Relaxed structures from a DFT study of Zn on Al's site near the interface of amorphous Al2O3 on amorphous InGaZn4O7

They can include metastable forms and reference structures, such as a clean host or a free molecule. Learned potentials proposed many of the starting structures, and made any amorphous part.

A periodic cell (Al51Ga11In11O155Zn45, charge -1), relaxed in r2SCAN:
273
Lattice="11 0 0 0 11 0 0 0 25.5228" pbc="T T T"
Al 3.578 1.33 0.009
Zn 3.545 4.416 0.019
Zn 0.534 1.362 0.183
O 5.522 3.945 0.176
O 8.465 7.704 0.189
Al 10.657 4.559 0.37
Zn 2.216 7.021 0.41
Zn 4.989 8.646 0.355
Ga 6.603 0.49 0.504
Zn 10.415 7.741 0.634
O 6.931 9.718 0.615
In 7.484 5.778 0.656
O 3.115 8.877 0.738
Zn 8.581 2.292 1.426
O 2.964 5.6 1.43
O 5.943 7.19 1.421
O 3.921 1.845 1.676
O 10.393 1.54 1.818
O 6.83 1.356 2.118
O 7.731 3.965 2.08
In 7.681 8.419 2.13
O 10.817 4.432 2.164
O 0.861 7.522 2.207
In 5.666 3.188 2.267
Zn 4.416 6.511 2.391
Zn 1.351 5.634 2.596
O 8.663 6.58 2.563
Zn 2.337 8.89 2.567
Zn 10.681 10.823 2.673
Ga 3.03 0.946 3.035
O 9.508 9.322 2.95
O 1.642 10.669 3.025
Zn 0.295 2.725 3.188
O 4.839 4.869 3.329
In 8.935 4.806 3.638
Zn 10.473 7.681 3.605
O 3.763 7.918 3.619
O 6.929 9.584 3.66
O 2.142 2.415 3.807
O 4.368 10.981 3.831
Zn 6.281 0.618 3.852
O 5.463 2.51 4.378
Zn 5.241 8.946 4.434
O 1.947 5.45 4.472
Ga 8.639 10.024 4.584
O 10.268 0.177 4.734
O 10.19 3.354 4.731
In 3.414 3.825 4.688
Zn 5.732 5.74 4.827
O 0.904 8.399 4.916
O 9.937 6.293 5.054
Zn 2.58 7.311 5.076
Zn 1.032 10.359 5.077
O 7.663 0.45 5.34
O 7.555 5.004 5.276
O 6.348 7.374 5.562
Zn 4.264 0.498 5.715
In 0.37 4.822 5.766
O 8.919 8.648 5.784
Zn 9.436 1.577 5.892
Ga 8.126 6.865 5.911
O 4.646 4.655 6.103
O 2.401 0.2 6.177
In 6.446 3.233 6.173
O 5.085 9.759 6.194
O 1.841 3.566 6.652
In 10.734 7.974 6.654
O 3.268 7.726 6.834
Zn 6.652 10.81 6.9
O 5.383 1.461 7.02
Zn 1.532 1.638 7.025
O 8.203 2.464 7.134
Zn 5.343 8.157 7.237
O 0.585 6.165 7.435
Zn 2.777 9.585 7.429
O 10.711 1.48 7.58
O 0.782 9.427 7.621
O 8.757 6.918 7.732
Zn 4.699 5.13 7.98
O 6.268 4.05 8.203
Zn 2.347 6.806 8.235
O 6.773 9.642 8.428
Zn 9.722 2.879 8.524
Ga 2 3.834 8.513
O 5.62 6.771 8.531
Zn 4.253 1.184 8.574
Zn 0.063 10.866 8.657
Zn 7.015 2.361 8.78
Zn 7.32 5.637 8.848
O 2.576 2.113 8.876
O 3.858 10.3 8.903
Zn 10.272 5.737 8.955
O 3.13 5.131 9.117
In 8.357 8.531 9.162
O 8.817 4.488 9.323
O 0.417 4.007 9.402
O 9.528 10.162 9.697
O 5.712 1.408 9.92
O 2.413 7.719 9.878
O 8.583 2.063 10.056
Zn 5.717 10.249 10.073
O 10.458 7.165 10.253
O 1.185 10.996 10.27
O 7.551 7.091 10.426
Zn 5.538 7.297 10.387
In 2.865 9.626 10.682
Ga 8.577 0.4 10.818
In 2.171 1.719 10.984
Ga 8.449 3.699 11.093
Ga 1.1 7.286 11.06
Zn 3.484 5.137 11.217
O 4.792 8.864 11.235
O 6.626 3.935 11.311
O 7.202 10.372 11.339
Ga 5.435 2.504 11.369
Zn 0.431 4.422 11.362
Zn 10.799 10.007 11.415
O 3.73 3.211 11.47
Zn 9.006 6.981 11.744
O 3.528 0.334 11.791
O 9.626 4.961 11.825
O 4.964 6.161 11.933
O 1.72 5.785 12.033
O 1.22 8.841 12.04
O 0.746 2.694 12.15
O 9.793 0.457 12.177
O 9.447 8.687 12.641
Zn 6.506 5.334 12.747
O 8.474 2.666 12.856
Zn 4.78 7.87 12.973
Zn 7.782 9.61 13.016
O 5.669 1.654 13.102
Ga 10.207 2.015 13.126
Al 4.161 0.557 13.395
O 8.033 6.275 13.593
Zn 0.057 8.632 13.703
Zn 9.681 5.294 13.783
O 3.032 7.554 13.831
Zn 4.345 3.293 14.048
Al 2.025 6.09 14.007
Ga 7.142 2.447 14.103
Zn 1.599 2.704 14.147
O 6.383 8.368 14.078
O 2.748 4.445 14.194
O 0.229 6.7 14.184
O 3.225 1.69 14.251
O 6.23 4.109 14.293
O 4.272 10.01 14.314
O 0.249 1.239 14.372
O 10.525 3.732 14.385
O 7.258 10.685 14.575
Al 2.913 8.932 14.911
O 1.298 9.66 14.862
Al 7.593 7.348 14.967
Al 5.837 9.812 15.245
Al 0.389 0.034 15.566
O 7.847 1.92 15.748
O 9.079 7.817 15.85
O 1.819 6.022 15.936
O 9.743 10.401 15.916
Al 8.176 0.207 15.962
Al 5.916 4.809 16.026
O 4.346 5.709 15.984
Al 0.185 6.737 16.012
O 4.659 3.285 16.097
Al 10.78 3.794 16.105
Al 2.977 4.457 16.125
O 1.508 3.289 16.235
O 6.779 6.428 16.192
O 5.406 0.199 16.516
O 3.262 8.374 16.535
O 10.137 5.439 16.574
O 6.446 8.939 16.675
O 7.448 4.219 16.926
O 0.36 8.2 17.031
Al 9.755 8.974 16.984
O 0.778 0.673 17.074
Al 4.886 1.821 17.073
O 9.847 2.933 17.252
Al 3.544 6.497 17.405
Al 1.667 2.037 17.534
Al 7.983 2.591 17.506
Al 8.603 5.393 17.549
O 7.813 0.022 17.709
Al 1.977 8.644 17.727
O 3.332 1.652 17.816
Al 6.431 7.478 17.765
O 3.071 4.749 17.915
Al 6.137 10.285 17.97
O 6.209 2.428 18.156
O 5.052 6.543 18.418
O 7.807 6.634 18.542
O 2.433 7.227 18.609
O 2.144 10.087 18.619
O 9.556 9.457 18.697
O 1.107 2.972 18.929
O 5.96 8.822 19.032
O 8.79 1.938 19.094
Al 10.211 3.108 19.101
O 9.198 4.626 19.11
Al 8.954 0.175 19.236
O 5.348 0.24 19.289
Zn 3.444 0.437 19.327
Al 2.522 4.206 19.486
Al 5.763 3.089 19.714
Al 1.155 10.247 20.044
O 3.959 3.097 20.104
O 6.473 4.699 20.051
O 1.135 5.339 20.053
Al 5.203 5.931 20.068
Al 8.189 5.673 20.155
O 0.761 8.508 20.239
Al 10.029 8.579 20.159
O 10.656 0.277 20.28
Al 2.041 7.008 20.331
O 9.323 7.067 20.492
Al 5.052 8.656 20.544
O 3.579 5.571 20.617
O 7.842 10.795 20.596
O 2.285 0.229 20.911
Al 6.189 0.359 20.866
O 10.521 3.067 20.938
O 3.348 8.295 20.968
O 5.943 2.089 21.172
O 5.875 7.162 21.169
Al 0.562 4.41 21.412
O 5.331 9.998 21.625
Al 10.743 1.476 21.682
Al 4.277 2.608 21.84
O 9.593 9.215 21.769
O 2.173 3.803 22.019
O 8.387 5.569 22.026
O 1.819 6.648 22.137
Al 9.036 7.319 22.231
Al 8.443 10.485 22.289
Al 3.27 5.333 22.489
O 9.251 1.14 22.571
Al 2.283 0.278 22.665
O 3.92 1.133 22.752
O 4.699 4.069 22.814
Al 2.986 8.065 22.753
O 1.054 1.686 22.913
O 6.839 0.329 22.989
O 10.784 4.82 22.976
O 7.62 7.968 22.997
Al 5.971 7.219 23.058
O 0.954 10.115 23.146
O 4.212 6.808 23.15
Al 5.047 10.553 23.35
O 7.548 3.392 23.397
Al 8.952 4.599 23.35
O 10.382 7.462 23.391
O 3.335 9.787 23.464
Al 7.884 1.673 23.555
Al 0.816 6.362 23.691
Al 10.517 9.267 23.685
Al 1.632 3.283 23.752
Al 6.027 4.222 23.981
O 8.886 9.963 24.013
O 2.268 5.093 24.083
O 5.748 8.846 24.104
O 6.539 5.879 24.173
O 1.909 7.84 24.226
Al 7.618 8.864 24.59
O 3.012 2.748 24.75
Al 1.927 9.591 24.866
O 5.023 0.416 25.059
O 0.389 3.173 25.109
O 9.053 4.727 25.143
O 7.967 1.488 25.285
O 2.116 0.325 25.443
O 0.172 9.372 25.438
O 0.349 6.112 25.483

A periodic cell (Al51Ga11In11O155Zn45, net moment 1 μB), relaxed in r2SCAN:
273
Lattice="11 0 0 0 11 0 0 0 25.5228" pbc="T T T"
Al 3.594 1.349 0.045
Zn 3.544 4.389 0.054
Zn 0.537 1.343 0.201
O 5.496 3.885 0.18
O 8.537 7.751 0.184
Al 10.661 4.582 0.363
Zn 2.233 6.959 0.374
Zn 5.066 8.634 0.372
Ga 6.614 0.496 0.51
Zn 10.491 7.881 0.491
O 6.968 9.723 0.582
In 7.537 5.812 0.67
O 3.185 8.836 0.792
Zn 8.599 2.292 1.433
O 2.976 5.597 1.449
O 5.988 7.197 1.433
O 3.932 1.859 1.706
O 10.412 1.554 1.839
O 6.849 1.357 2.121
O 7.748 3.975 2.074
O 0.858 7.588 2.117
In 7.729 8.449 2.125
O 10.834 4.469 2.155
In 5.685 3.19 2.278
Zn 4.447 6.514 2.392
Zn 1.344 5.691 2.597
O 8.676 6.597 2.577
Zn 2.351 8.886 2.635
Zn 10.718 10.886 2.792
O 9.533 9.359 2.952
O 1.667 10.669 3.046
Ga 3.041 0.945 3.064
Zn 0.326 2.768 3.175
O 4.861 4.874 3.332
In 8.942 4.812 3.643
Zn 10.472 7.682 3.553
O 3.787 7.906 3.632
O 6.946 9.584 3.658
O 2.154 2.426 3.818
O 4.397 10.977 3.831
Zn 6.304 0.618 3.855
O 5.48 2.51 4.39
Zn 5.259 8.952 4.445
O 1.951 5.456 4.459
Ga 8.647 10.018 4.6
O 10.201 3.358 4.72
In 3.429 3.835 4.682
O 10.287 0.162 4.792
Zn 5.741 5.745 4.837
O 0.921 8.369 4.867
O 9.956 6.294 5.05
Zn 2.603 7.295 5.087
Zn 1.022 10.316 5.216
O 7.674 0.446 5.349
O 7.566 5.009 5.283
O 6.357 7.379 5.569
Zn 4.309 0.524 5.707
In 0.381 4.816 5.762
O 8.927 8.638 5.789
Zn 9.448 1.579 5.909
Ga 8.133 6.861 5.915
O 4.655 4.658 6.107
O 2.452 0.235 6.179
In 6.463 3.236 6.182
O 5.086 9.761 6.21
In 10.751 7.942 6.62
O 1.852 3.579 6.665
O 3.278 7.728 6.838
Zn 6.666 10.803 6.912
O 5.415 1.462 7.039
Zn 1.55 1.651 7.021
O 8.22 2.466 7.144
Zn 5.367 8.153 7.243
O 0.599 6.157 7.44
Zn 2.836 9.601 7.409
O 0.784 9.498 7.467
O 10.735 1.49 7.59
O 8.77 6.904 7.734
Zn 4.711 5.12 7.987
O 6.279 4.04 8.214
Zn 2.37 6.794 8.231
O 6.794 9.631 8.437
Zn 9.734 2.871 8.535
Ga 2.007 3.834 8.525
O 5.627 6.763 8.533
Zn 4.266 1.183 8.575
Zn 0.077 10.852 8.638
Zn 7.027 2.345 8.786
Zn 7.333 5.629 8.846
O 2.596 2.119 8.893
O 3.878 10.299 8.912
Zn 10.283 5.721 8.957
O 3.144 5.127 9.131
In 8.382 8.52 9.162
O 8.827 4.475 9.332
O 0.435 4 9.434
O 9.556 10.151 9.71
O 5.72 1.396 9.931
O 2.396 7.731 9.859
O 8.602 2.045 10.07
Zn 5.742 10.245 10.077
O 10.464 7.155 10.248
O 1.199 10.977 10.254
O 7.559 7.081 10.422
Zn 5.551 7.293 10.386
In 2.882 9.618 10.68
Ga 8.613 0.39 10.85
In 2.173 1.706 10.981
Ga 8.458 3.681 11.096
Ga 1.107 7.27 11.054
Zn 3.492 5.118 11.209
O 4.804 8.858 11.239
O 6.635 3.911 11.324
Ga 5.441 2.483 11.379
Zn 0.442 4.394 11.391
Zn 10.824 9.989 11.405
O 7.223 10.374 11.353
O 3.738 3.197 11.518
Zn 9.011 6.954 11.731
O 3.515 0.322 11.811
O 9.635 4.942 11.831
O 4.959 6.153 11.927
O 1.729 5.775 12.042
O 1.231 8.818 12.047
O 9.839 0.438 12.215
O 0.765 2.66 12.195
O 9.441 8.658 12.632
Zn 6.495 5.319 12.737
O 8.479 2.638 12.865
Zn 4.761 7.855 12.968
Zn 7.776 9.571 13.014
O 5.665 1.634 13.118
Ga 10.213 2.001 13.172
Al 4.155 0.541 13.411
O 8.016 6.25 13.589
Zn 0.047 8.584 13.68
Zn 9.662 5.278 13.783
O 3.033 7.535 13.865
Zn 4.334 3.28 14.027
Al 2.021 6.077 14.009
Ga 7.137 2.445 14.1
Zn 1.614 2.695 14.146
O 6.358 8.337 14.085
O 2.742 4.436 14.219
O 0.225 6.667 14.195
O 3.223 1.667 14.286
O 6.213 4.099 14.294
O 4.259 9.989 14.324
O 10.518 3.721 14.381
O 0.219 1.271 14.505
O 7.272 10.632 14.587
Al 2.903 8.92 14.931
O 1.276 9.624 14.852
Al 7.567 7.316 14.957
Al 5.831 9.786 15.241
Al 0.389 10.963 15.568
O 7.836 1.903 15.742
O 9.043 7.814 15.821
Al 8.165 0.196 15.965
Al 5.903 4.788 16.028
O 4.346 5.72 16.006
O 1.816 6.014 15.962
Al 0.172 6.693 16.015
O 9.75 10.409 15.975
O 4.64 3.289 16.104
Al 10.758 3.758 16.101
Al 2.979 4.452 16.134
O 1.494 3.26 16.247
O 6.811 6.388 16.223
O 5.402 0.188 16.497
O 10.103 5.401 16.566
O 3.185 8.428 16.589
O 6.394 8.909 16.687
O 7.438 4.172 16.917
O 0.298 8.156 17.04
Al 9.699 8.941 16.978
O 0.904 0.537 17.137
Al 4.885 1.807 17.05
O 9.889 2.823 17.244
Al 3.521 6.502 17.418
Al 7.971 2.554 17.512
Al 8.546 5.394 17.52
Al 1.674 2.056 17.558
O 7.784 0.017 17.706
O 3.325 1.628 17.785
Al 6.415 7.468 17.791
Al 1.869 8.631 17.769
O 3.049 4.75 17.926
Al 6.113 10.267 17.963
O 6.189 2.403 18.157
O 5.029 6.545 18.437
O 7.791 6.62 18.563
O 2.43 7.247 18.634
O 1.837 10.163 18.64
O 9.479 9.416 18.678
O 1.099 2.952 18.948
O 8.761 1.923 19.096
Al 10.192 3.071 19.108
O 9.165 4.574 19.064
O 5.96 8.816 19.055
Al 8.927 0.155 19.248
O 5.278 0.209 19.262
Zn 3.383 0.445 19.291
Al 2.516 4.206 19.501
Al 5.742 3.086 19.703
O 6.453 4.69 20.048
O 3.941 3.108 20.101
O 1.126 5.321 20.063
Al 8.18 5.605 20.148
Al 5.191 5.931 20.086
Al 9.98 8.471 20.068
O 0.72 8.434 20.181
O 10.585 0.29 20.287
Al 2.018 6.981 20.344
Al 1.044 10.193 20.441
O 9.371 6.94 20.478
O 3.561 5.58 20.633
Al 5.035 8.657 20.559
O 7.771 10.812 20.574
O 2.331 0.319 20.844
Al 6.122 0.357 20.831
O 10.508 3.051 20.948
O 3.304 8.334 20.968
O 5.915 2.081 21.156
O 5.846 7.168 21.19
Al 0.547 4.392 21.421
O 9.467 9.149 21.639
O 5.28 10.012 21.635
Al 10.714 1.458 21.703
Al 4.268 2.62 21.84
O 2.157 3.786 22.041
O 8.338 5.54 22.029
O 1.815 6.648 22.146
Al 9.011 7.292 22.196
Al 8.403 10.487 22.237
O 0.844 10.095 22.435
Al 3.264 5.332 22.512
Al 2.298 0.304 22.608
O 9.213 1.14 22.557
O 3.925 1.144 22.758
O 4.692 4.077 22.819
Al 2.959 8.072 22.751
O 6.822 0.315 23.014
O 1.04 1.643 22.958
O 10.764 4.822 22.972
O 7.615 7.915 23.03
Al 5.954 7.214 23.086
O 4.191 6.824 23.157
O 10.407 7.485 23.302
O 7.527 3.38 23.418
Al 8.931 4.583 23.35
Al 10.583 9.294 23.446
Al 5.045 10.578 23.366
O 3.225 9.84 23.488
Al 7.869 1.659 23.568
Al 0.798 6.359 23.672
Al 1.625 3.274 23.775
O 8.94 9.94 23.91
Al 6.013 4.214 24.01
O 2.261 5.096 24.099
O 5.725 8.869 24.084
O 6.502 5.877 24.223
O 1.918 7.864 24.234
Al 7.67 8.882 24.562
O 3.002 2.74 24.763
Al 2.093 9.561 25.025
O 5.021 0.416 25.078
O 0.38 3.171 25.121
O 9.055 4.738 25.136
O 0.27 9.511 25.155
O 7.996 1.47 25.293
O 0.329 6.144 25.448
O 2.148 0.319 25.496

A periodic cell (Al51Ga11In11O155Zn45, charge +1), relaxed in r2SCAN:
273
Lattice="11 0 0 0 11 0 0 0 25.5228" pbc="T T T"
O 2.167 0.307 0.018
Al 3.608 1.342 0.056
Zn 3.57 4.389 0.061
Zn 0.542 1.332 0.166
O 5.522 3.896 0.185
O 8.541 7.747 0.197
Zn 2.273 6.927 0.337
Al 10.666 4.589 0.382
Zn 5.077 8.644 0.37
Ga 6.632 0.497 0.508
Zn 10.505 7.883 0.471
O 6.973 9.722 0.596
In 7.532 5.815 0.654
O 3.196 8.818 0.792
Zn 8.614 2.305 1.416
O 6.002 7.203 1.449
O 2.99 5.595 1.462
O 3.961 1.853 1.72
O 10.423 1.559 1.834
O 6.873 1.361 2.122
O 7.761 3.99 2.072
O 0.858 7.597 2.129
In 7.739 8.457 2.131
O 10.833 4.484 2.18
In 5.706 3.192 2.272
Zn 4.459 6.513 2.394
Zn 1.352 5.71 2.594
O 8.7 6.626 2.619
Zn 2.358 8.871 2.617
Zn 10.716 10.891 2.763
O 9.54 9.37 2.972
Ga 3.051 0.946 3.058
O 1.676 10.663 3.062
Zn 0.325 2.77 3.173
O 4.871 4.869 3.344
Zn 10.465 7.667 3.54
In 8.949 4.818 3.643
O 3.801 7.905 3.642
O 6.961 9.606 3.679
Zn 6.32 0.616 3.846
O 2.157 2.419 3.825
O 4.401 10.977 3.851
O 5.512 2.489 4.385
Zn 5.272 8.948 4.436
O 1.955 5.473 4.469
Ga 8.676 10.021 4.612
O 10.198 3.357 4.734
In 3.417 3.85 4.667
O 10.306 0.174 4.793
Zn 5.74 5.757 4.846
O 0.937 8.379 4.876
O 9.954 6.309 5.078
Zn 2.618 7.311 5.1
Zn 1.072 10.336 5.127
O 7.564 5.016 5.282
O 7.706 0.458 5.37
O 6.354 7.386 5.6
Zn 4.308 0.527 5.716
In 0.381 4.826 5.763
O 8.921 8.656 5.829
Zn 9.453 1.58 5.91
Ga 8.139 6.863 5.924
O 4.659 4.637 6.103
O 2.452 0.22 6.193
In 6.466 3.239 6.155
O 5.11 9.769 6.201
In 10.763 7.962 6.612
O 1.846 3.575 6.658
O 3.316 7.75 6.861
Zn 6.679 10.806 6.911
O 5.421 1.457 7.049
Zn 1.535 1.65 7
O 8.211 2.47 7.144
Zn 5.38 8.187 7.272
O 0.608 6.175 7.438
Zn 2.792 9.603 7.443
O 0.794 9.461 7.545
O 10.717 1.49 7.577
O 8.744 6.885 7.749
Zn 4.7 5.105 7.977
O 6.29 4.049 8.201
Zn 2.369 6.797 8.232
O 6.738 9.563 8.411
Zn 9.745 2.881 8.548
Ga 2.001 3.827 8.518
O 5.619 6.747 8.525
Zn 4.251 1.188 8.58
Zn 0.066 10.857 8.637
Zn 7.015 2.346 8.775
O 2.574 2.104 8.884
Zn 7.329 5.629 8.851
Zn 10.274 5.735 8.94
O 3.877 10.294 8.928
O 3.141 5.12 9.119
In 8.378 8.504 9.17
O 8.819 4.482 9.332
O 0.417 4.007 9.406
O 9.523 10.16 9.671
O 5.718 1.397 9.923
O 2.399 7.72 9.869
O 8.58 2.051 10.05
Zn 5.705 10.228 10.069
O 10.437 7.166 10.241
O 1.176 10.976 10.261
O 7.537 7.067 10.42
Zn 5.527 7.271 10.389
In 2.856 9.608 10.699
Ga 8.578 0.389 10.809
In 2.164 1.703 10.986
Ga 1.084 7.27 11.045
Ga 8.438 3.682 11.099
Zn 3.472 5.117 11.22
O 4.793 8.845 11.236
O 6.613 3.922 11.307
O 7.21 10.329 11.3
Ga 5.428 2.486 11.376
Zn 0.427 4.4 11.371
Zn 10.793 9.993 11.408
O 3.722 3.194 11.485
Zn 8.992 6.949 11.739
O 3.511 0.312 11.806
O 9.622 4.941 11.825
O 4.948 6.153 11.931
O 1.71 5.777 12.027
O 1.206 8.821 12.033
O 9.784 0.437 12.181
O 0.739 2.668 12.16
O 9.432 8.67 12.615
Zn 6.488 5.316 12.743
O 8.458 2.642 12.845
Zn 4.761 7.854 12.986
Zn 7.767 9.588 13.004
O 5.656 1.631 13.103
Ga 10.193 2.001 13.136
Al 4.148 0.533 13.41
O 8.02 6.252 13.579
Zn 0.036 8.592 13.687
Zn 9.667 5.268 13.782
O 3.025 7.535 13.859
Zn 4.327 3.28 14.043
Al 2.003 6.078 14.004
Ga 7.126 2.434 14.095
Zn 1.591 2.686 14.146
O 6.374 8.348 14.077
O 2.732 4.435 14.197
O 0.206 6.67 14.178
O 3.217 1.674 14.268
O 6.207 4.094 14.292
O 4.256 9.983 14.33
O 0.228 1.226 14.4
O 10.503 3.7 14.382
O 7.254 10.664 14.562
O 1.273 9.618 14.842
Al 2.894 8.91 14.945
Al 7.582 7.32 14.955
Al 5.836 9.792 15.242
Al 0.379 10.977 15.544
O 7.834 1.913 15.732
O 9.079 7.785 15.818
Al 8.167 0.202 15.947
O 1.79 6.009 15.936
O 9.732 10.387 15.924
Al 5.896 4.787 16.031
O 4.33 5.71 15.999
Al 0.147 6.716 16.012
O 4.638 3.283 16.103
Al 10.757 3.76 16.104
Al 2.943 4.461 16.117
O 1.49 3.26 16.23
O 6.761 6.403 16.183
O 5.4 0.183 16.503
O 10.11 5.399 16.572
O 3.193 8.394 16.596
O 6.462 8.927 16.679
O 7.423 4.179 16.948
O 0.319 8.174 17.046
Al 9.716 8.947 16.973
O 0.849 0.583 17.066
Al 4.869 1.801 17.056
O 9.854 2.858 17.25
Al 3.517 6.519 17.41
Al 1.657 2.021 17.534
Al 7.973 2.534 17.519
Al 8.587 5.353 17.563
O 7.797 0.064 17.696
O 3.316 1.622 17.794
Al 6.418 7.465 17.769
Al 1.893 8.638 17.811
O 3.041 4.757 17.905
Al 6.14 10.284 17.96
O 6.177 2.408 18.166
O 5.031 6.543 18.424
O 7.787 6.604 18.531
O 2.415 7.208 18.639
O 9.467 9.418 18.668
O 1.992 10.071 18.769
O 1.096 2.962 18.911
O 5.906 8.832 19.031
O 8.773 1.926 19.113
Al 10.206 3.067 19.125
O 9.184 4.579 19.11
O 5.314 0.24 19.266
Al 8.957 0.158 19.255
Zn 3.385 0.391 19.283
Al 2.503 4.192 19.474
Al 5.727 3.101 19.72
O 3.931 3.129 20.09
O 6.452 4.705 20.055
O 1.132 5.289 20.086
Al 5.186 5.945 20.087
Al 9.976 8.502 20.082
Al 8.17 5.614 20.163
O 0.701 8.394 20.217
O 10.611 0.242 20.279
Al 1.998 6.97 20.352
Al 1.126 10.161 20.414
O 9.296 6.993 20.47
O 3.564 5.591 20.642
Al 5.011 8.671 20.56
O 7.782 10.804 20.572
O 2.311 0.409 20.87
Al 6.145 0.38 20.865
O 10.556 3.003 20.956
O 3.286 8.346 20.98
O 5.888 2.099 21.167
O 5.842 7.189 21.184
Al 0.58 4.343 21.442
O 5.263 10.033 21.626
Al 10.757 1.403 21.707
O 9.487 9.158 21.673
Al 4.213 2.635 21.845
O 8.371 5.534 22.039
O 2.197 3.749 22.073
O 1.821 6.632 22.159
Al 9.012 7.294 22.203
Al 8.411 10.487 22.241
O 0.867 10.094 22.444
Al 3.279 5.339 22.52
Al 2.302 0.313 22.625
O 9.233 1.128 22.552
O 3.928 1.155 22.791
O 4.698 4.085 22.824
Al 2.952 8.078 22.757
O 6.824 0.33 22.987
O 1.036 1.633 23.024
O 10.794 4.793 22.986
O 7.617 7.914 23.036
Al 5.954 7.226 23.085
O 4.194 6.84 23.166
O 10.408 7.475 23.313
O 7.547 3.381 23.418
Al 8.959 4.572 23.356
Al 10.584 9.296 23.432
Al 5.039 10.592 23.368
O 3.233 9.843 23.503
Al 7.888 1.66 23.557
Al 0.801 6.353 23.674
Al 1.632 3.275 23.809
O 8.937 9.945 23.925
Al 6.027 4.213 24
O 2.279 5.101 24.117
O 5.737 8.884 24.085
O 6.5 5.882 24.221
O 1.913 7.868 24.237
Al 7.676 8.88 24.567
O 3.008 2.741 24.797
Al 2.096 9.56 25.031
O 5.038 0.416 25.088
O 9.065 4.742 25.144
O 0.393 3.18 25.157
O 0.271 9.523 25.154
O 8.009 1.469 25.285
O 0.343 6.145 25.459
